Relaxed surfaces of CaTlB5O10 (P21/c)

Miller indices refer to the conventional cell with roughly a = 8.7 Å, b = 7.8 Å, c = 12.7 Å, beta = 131.2°. A slab's termination, or an adsorbate's site, needn't be the most stable one. Unless it was free, the lattice is the bulk crystal's, which may come from another functional.

A (11-1) slab (40 B, 8 Ca, 80 O and 8 Tl atoms), relaxed in r2SCAN:
136
Lattice="9.7447 0 0 -0.5033 11.5587 0 0 0 26.9652" pbc="T T F"
O 7.572 6.78 7.506
Ca 1.882 8.618 7.994
Tl 5.633 6.817 8.115
O 6.223 0.514 8.16
O 3.395 10.16 8.321
O 0.427 10.287 8.436
O 9.337 8.1 8.452
O 0.414 1.459 8.614
O 3.637 7.191 8.634
B 9.151 9.457 8.649
Tl 8.269 0.636 8.747
B 8.267 7.128 8.746
O 5.621 9.227 8.773
O 9.568 3.775 8.898
B 5.736 1.44 9.025
O 7.905 9.945 9.045
B 0.66 2.708 9.133
B 4.476 9.973 9.066
O 6.624 2.354 9.537
B 0.044 5.002 9.509
O 5.756 5.122 9.469
O 8.859 5.98 9.49
O 4.469 1.391 9.608
O 3.473 4.444 9.637
B 6.812 9.103 9.646
Ca 2.263 0.172 9.68
O 7.28 7.725 9.705
O 1.798 2.785 9.87
B 3.447 7.474 9.979
B 4.682 4.731 10.183
O 1.224 5.115 10.244
O 2.237 8.098 10.213
B 2.33 4.046 10.369
O 4.395 10.426 10.415
B 6.936 2.17 10.933
O 7.974 1.108 11
B 4.503 1.35 11.019
O 4.342 7.254 10.974
O 6.536 9.573 10.994
Ca 6.886 5.963 11.297
B 5.386 10.187 11.317
O 7.37 3.39 11.536
B 1.811 8.596 11.511
O 1.449 10.024 11.461
O 5.695 1.685 11.645
O 4.885 4.683 11.564
O 0.437 0.318 11.657
O 3.408 0.94 11.677
O 2.615 3.954 11.844
O 0.629 7.787 11.922
B 9.039 1.13 12.014
B 8.615 3.56 12.038
O 9.521 2.555 12.16
B 0.29 10.606 12.236
B 9.122 8.292 12.258
O 8.952 9.655 12.257
O 8.851 4.882 12.384
B 3.936 7.348 12.419
B 3.811 4.632 12.489
Tl 1.117 5.635 12.518
O 2.895 8.42 12.505
O 8.098 7.502 12.637
O 5.193 10.552 12.638
O 3.258 6.055 12.813
O 5.114 7.582 13.223
Tl 3.046 10.575 13.159
O 8.389 0.716 13.322
Ca 2.194 2.172 13.308
O 0.852 10.843 13.643
O 4.127 3.977 13.742
Ca 7.047 9.387 13.657
Tl 6.196 0.984 13.806
O 5.984 5.504 14.152
O 4.048 1.007 14.328
O 1.144 4.057 14.328
Tl 8.124 5.923 14.448
O 6.346 3.139 14.46
B 5.305 4.211 14.546
B 5.43 6.927 14.476
O 0.391 6.676 14.581
B 8.951 0.952 14.73
O 0.289 1.904 14.708
B 0.119 3.266 14.707
O -0.28 9.004 14.805
B 0.626 7.999 14.927
O 8.613 3.771 15.043
B 0.203 10.428 14.951
O 6.626 7.605 15.121
O 3.546 9.874 15.32
O 5.834 10.619 15.288
O 8.804 11.241 15.308
O 4.356 6.875 15.401
O 1.871 8.169 15.429
O 7.792 1.535 15.504
B 7.43 2.963 15.454
B 3.855 1.372 15.648
Ca 2.356 5.596 15.668
B 4.738 10.208 15.946
O 2.705 1.985 15.971
O 4.899 4.305 15.991
B 2.306 9.388 16.032
O 1.267 10.45 15.965
O 4.846 1.133 16.551
B 6.911 7.512 16.596
O 8.018 6.443 16.721
O 7.005 3.461 16.752
B 4.559 6.827 16.782
B 5.795 4.085 16.986
O 7.444 8.774 17.095
B 2.43 2.456 17.319
O 1.961 3.834 17.26
O 5.768 7.115 17.329
Ca 6.979 11.387 17.285
O 2.617 9.204 17.428
O 4.772 10.167 17.357
O 0.382 5.579 17.475
O 3.485 6.436 17.496
B 9.198 6.557 17.456
B 8.582 8.851 17.832
O 1.336 1.614 17.92
B 4.765 1.586 17.899
B 3.505 10.118 17.94
O -0.326 7.784 18.067
O 3.62 2.331 18.192
B 0.974 4.431 18.219
Tl 0.972 10.923 18.218
B 0.09 2.102 18.317
O 5.605 4.367 18.331
O 8.827 10.099 18.351
O 8.814 1.271 18.53
O -0.096 3.458 18.513
O 5.846 1.399 18.644
O 3.018 11.045 18.805
Tl 3.608 4.742 18.851
Ca 7.36 2.941 18.972
O 1.669 4.779 19.459

A (10-1) slab (40 B, 8 Ca, 80 O and 8 Tl atoms), relaxed in r2SCAN:
136
Lattice="7.8981 0 0 0 9.7447 0 0 0 32.3384" pbc="T T F"
O 1.378 5.529 7.514
O 5.757 7.489 7.471
O 3.41 6.734 7.724
B 6.463 8.605 7.919
O 5.809 0.069 8.053
B 2.614 5.689 8.13
Tl 7.412 6.007 8.34
B 4.595 7.122 8.377
O 7.709 8.375 8.394
B 4.735 9.707 8.985
O 3.121 4.805 9.077
O 4.278 8.402 9.196
O 0.906 0.639 9.346
O 5.182 6.1 9.256
Ca 6.788 1.878 9.552
O 0.343 3.621 9.637
O 4.371 1.039 9.665
B 0.355 9.175 9.653
B 4.246 5.168 9.987
Ca 2.347 2.242 10.095
O 0.264 5.848 10.393
O 1.122 8.116 10.38
O 4.934 3.998 10.454
B 0.798 4.555 10.477
O 6.981 9.41 10.481
O 3.647 5.958 11.173
B 0.552 7.025 11.226
Tl 3.175 8.169 11.205
O 1.796 4.332 11.393
B 6.521 8.549 11.41
O 6.339 2.533 11.719
B 5.413 3.728 11.776
O 7.202 7.456 11.84
O 2.597 0.483 11.853
B 2.487 5.428 12.04
O 5.272 8.744 12.001
O 0.698 1.796 12.123
O 1.578 6.632 12.19
O 6.091 4.831 12.443
B 1.359 0.659 12.487
Tl 4.722 1.03 12.646
O 4.264 3.197 12.641
B 7.356 2.218 12.742
B 7.023 4.663 13.448
O 2.955 5.105 13.374
O 0.847 9.523 13.385
O 6.782 1.157 13.592
O 7.625 3.416 13.584
Ca 5.355 6.838 13.588
B 3.65 3.914 13.805
O 3.4 8.125 13.849
B 7.621 0.165 14.298
O 7.329 5.688 14.272
O 2.821 2.9 14.524
Ca 1.452 6.957 14.506
O 3.689 0.639 14.574
O 4.743 4.341 14.738
O 6.895 8.723 14.688
B 3.08 9.132 14.674
B 3.408 1.848 15.399
O 0.313 0.876 15.495
Tl 0.813 3.057 15.568
B 5.265 3.457 15.625
O 2.127 8.965 15.656
O 5.48 7.241 15.915
O 4.654 2.294 15.977
B 6.421 8.415 16.014
O 1.406 5.091 16.081
B 1.477 0.323 16.324
O 6.492 3.647 16.258
O 2.418 1.497 16.424
O 3.244 6.444 16.361
B 2.633 5.281 16.713
O 5.771 9.518 16.682
Tl 7.085 5.681 16.77
O 7.585 7.862 16.843
B 4.49 6.89 16.94
O 3.155 4.397 17.601
O 1.003 0.015 17.651
B 4.819 9.351 17.664
Ca 6.446 1.781 17.833
O 5.077 5.838 17.814
O 4.209 8.099 17.765
B 0.277 8.573 18.04
O 0.569 3.05 18.066
O 4.498 0.613 18.489
B 4.248 4.824 18.533
O 1.116 7.581 18.747
Ca 2.543 1.9 18.75
O 0.273 5.322 18.754
B 0.875 4.075 18.89
O 4.943 3.633 18.964
O 7.051 8.959 18.953
B 0.542 6.52 19.597
O 3.634 5.541 19.698
Tl 3.176 7.708 19.693
O 1.807 3.907 19.895
B 6.539 8.079 19.851
O 6.32 2.106 20.149
O 7.2 6.942 20.216
B 5.411 3.31 20.298
O 2.626 9.738 20.337
O 0.696 1.282 20.499
O 5.301 8.255 20.485
B 2.485 5.01 20.562
O 1.559 6.205 20.62
B 1.377 0.189 20.928
O 6.102 4.406 20.946
Tl 4.723 0.569 21.134
B 7.346 1.713 21.113
O 4.251 2.78 21.165
O 7.634 2.89 21.946
B 7.1 4.183 21.861
O 2.964 4.74 21.884
O 0.917 9.073 21.858
O 6.776 0.622 21.958
Ca 5.552 6.496 22.243
B 3.652 3.57 22.351
O 7.555 5.117 22.701
O 3.527 7.699 22.674
B 7.543 9.307 22.685
Ca 1.11 6.86 22.787
O 6.992 8.099 22.992
O 3.62 0.336 23.143
O 2.716 2.638 23.082
O 4.777 3.933 23.262
B 3.163 8.775 23.353
O 0.189 0.363 23.944
B 3.303 1.616 23.961
Tl 0.486 2.731 23.998
B 5.284 3.049 24.209
O 2.089 8.669 24.286
B 1.435 0.133 24.42
O 4.489 2.004 24.614
O 6.52 3.209 24.824
O 2.141 1.249 24.867
